Computed properties of MoRh6Si (P4/mmm)

MoRh6Si was modelled from MoRh6Ga (P4/mmm; itself a constructed crystal) by replacing Ga by Si.

Method
The geometry is from r2SCAN (500 eV cutoff) under symmetry constraints. Values from the hybrid HSE06, PBEsol and the machine-learned potential PET-OMAD-S follow a separate relaxation.

Computing times, on virtual CPUs of a shared AMD EPYC server
Method | k-points | One run
r2SCAN | 7×7×10 | 50 s on 1 CPU
PBEsol | 7×7×10 | 38 s on 1 CPU
r2SCAN+SOC | 7×7×10 | 60 s on 2 CPUs
HSE06 | 6×6×8 | 42 s on 6 CPUs
PET-OMAD-S | n/a | under 1 s on 1 CPU
One run is the wall time to compute the 8-atom cell from scratch, at fixed geometry with those k-points, plus any analysis of its bands, orbitals and charges, which differs between methods.

HSE06 tends to make a metal's bands too wide and its moments too large, so a GGA is often nearer to measurement. The density of states is a broadened average over interpolated bands, and can be 20% or more from the value at the Fermi level itself.

Structure
data_MoRh6Si
_symmetry_space_group_name_H-M 'P4/mmm'
_symmetry_Int_Tables_number 123
_cell_length_a 5.358
_cell_length_b 5.358
_cell_length_c 3.806
_cell_angle_alpha 90
_cell_angle_beta 90
_cell_angle_gamma 90
loop_
_atom_site_label
_atom_site_fract_x
_atom_site_fract_y
_atom_site_fract_z
Si1 0.5 0.5 0
Mo1 0 0 0
Rh1 0 0.5 0
Rh2 0.2494 0.2494 0.5

Stability
At 0 K, PBEsol finds an imaginary vibration in a supercell of 128 atoms, which may only come from too few k-points.

Properties
Property | Method and value
Formation energy (eV/atom) | r2SCAN gives −0.335, HSE06 gives −0.447, PBEsol gives −0.358, PET-OMAD-S gives −0.381
Volume per atom (Å³) | r2SCAN gives 13.66, HSE06 gives 13.44, PBEsol gives 13.48, PET-OMAD-S gives 13.42
Bulk modulus (GPa) | PBEsol gives 287, PET-OMAD-S gives 272
Density of states at E_F (states/eV per atom) | r2SCAN gives 0.60, HSE06 gives 0.44, PBEsol gives 0.63
Highest phonon at Γ (cm⁻¹) | PBEsol gives 269, PET-OMAD-S gives 261

It has no band gap in r2SCAN, and the states at the Fermi level are mainly Rh d. It has none in HSE06 either.